Relaxed surfaces of Gd2Mn2O7 (Fd-3m)

Miller indices refer to the conventional cell with roughly a = 10.0 Å. A slab's termination, or an adsorbate's site, needn't be the most stable one. Unless it was free, the lattice is the bulk crystal's, which may come from another functional.

A (211) slab (24 Gd, 24 Mn and 84 O atoms, net moment 240 μB), relaxed in r2SCAN:
132
Lattice="7.0633 0 0 0 17.3015 0 0 0 27.614" pbc="T T F"
O 3.347 14.51 7.643
O 0.709 14.785 7.596
Gd 6.532 9.031 7.991
O 0.188 11.029 8.066
O 2.609 12.015 8.121
O 1.251 7.948 8.402
Mn 2.132 13.619 8.405
O 1.769 3.731 8.499
Gd 5.49 14.11 8.469
Mn 0.592 16.334 8.513
O 5.943 16.396 8.468
O 5.296 3.916 8.555
Gd 1.762 5.856 8.911
Mn 5.292 5.641 9.168
O 5.265 7.534 9.176
O 5.191 12.012 9.276
O 0.575 0.699 9.374
O 0.438 13.277 9.528
O 3.254 0.58 9.599
Gd 3.486 2.899 9.635
Gd 0.064 2.976 9.699
Mn 6.991 11.517 9.772
O 3.641 5.395 9.93
O 6.945 5.378 9.918
O 3.882 9.739 9.925
Mn 3.482 11.596 9.896
O 3.053 13.458 9.932
O 1.437 15.746 9.955
O 6.643 9.643 10.079
O 1.713 11.078 10.445
Gd 1.867 8.767 10.52
O 5.316 14.969 10.554
Gd 5.174 17.244 10.62
Mn 1.841 0.178 10.735
O 5.329 2.13 10.696
Mn 5.22 8.63 10.804
O 1.809 1.976 11.169
O 1.745 6.304 11.242
O 6.62 7.617 11.603
O 3.822 7.665 11.565
O 6.685 11.995 11.638
Gd 0.094 14.471 11.63
O 3.868 11.917 11.677
Mn 0.007 5.799 11.824
Mn 3.479 5.802 11.816
Gd 3.721 14.382 11.949
O 3.155 16.764 11.943
O 0.34 16.906 11.933
O 0.365 3.919 11.972
O 3.179 3.919 11.97
O 5.274 5.31 12.303
O 5.254 9.646 12.43
O 1.741 9.335 12.678
Gd 5.253 2.82 12.759
Mn 1.785 2.911 12.781
Gd 1.693 11.531 12.802
Mn 5.311 11.519 12.81
O 1.796 13.735 12.774
O 5.273 0.409 13.169
O 5.343 13.401 13.216
O 0.353 1.878 13.543
O 3.181 1.871 13.625
O 0.307 6.2 13.599
O 3.194 6.237 13.604
Mn 7.055 0.005 13.76
Gd 7.026 8.607 13.755
Gd 3.494 8.695 13.859
Mn 3.523 17.297 13.854
O 3.839 11.101 14.015
O 6.726 11.064 14.01
O 6.713 15.431 13.989
O 3.885 15.423 14.071
O 1.811 3.901 14.398
O 1.742 16.892 14.445
O 5.328 3.567 14.84
Mn 1.78 5.782 14.804
Gd 5.225 5.77 14.812
Mn 5.317 14.391 14.833
O 5.272 7.966 14.936
Gd 1.721 14.482 14.855
O 1.722 7.655 15.184
O 1.742 11.991 15.311
O 3.897 13.383 15.642
O 6.711 13.382 15.644
O 3.872 0.396 15.681
O 6.687 0.537 15.671
Gd 0.189 2.92 15.665
Mn 3.539 11.503 15.79
Mn 7.011 11.5 15.798
O 0.336 5.385 15.937
Gd 3.626 2.831 15.984
O 3.153 5.306 15.976
O 0.29 9.636 16.049
O 3.088 9.684 16.011
O 5.276 10.998 16.372
O 5.341 15.325 16.445
Mn 1.688 8.671 16.81
O 1.797 15.172 16.918
Mn 5.373 17.123 16.879
Gd 1.643 0.058 16.994
O 1.784 2.332 17.06
Gd 5.399 8.534 17.094
O 5.244 6.224 17.169
O 3.112 7.658 17.535
O 4.968 1.556 17.659
O 6.584 3.844 17.682
Mn 7.014 5.706 17.718
O 0.35 7.563 17.689
O 0.109 11.906 17.684
O 3.414 11.924 17.696
Mn 3.46 5.784 17.842
Gd 3.596 14.326 17.915
Gd 7.018 14.403 17.979
O 6.785 16.722 18.015
O 3.97 4.024 18.086
O 4.107 16.602 18.24
O 1.659 5.289 18.338
O 1.733 9.767 18.438
Mn 1.761 11.66 18.446
Gd 5.294 11.445 18.703
O 2.411 0.905 19.146
Mn 4.124 0.968 19.101
Gd 1.958 3.191 19.145
O 1.765 13.386 19.059
O 5.3 13.571 19.115
Mn 5.664 3.682 19.209
O 4.782 9.354 19.212
O 6.141 5.287 19.494
O 3.72 6.272 19.548
Gd 3 8.271 19.623
O 4.24 2.517 20.018
O 6.879 2.791 19.971
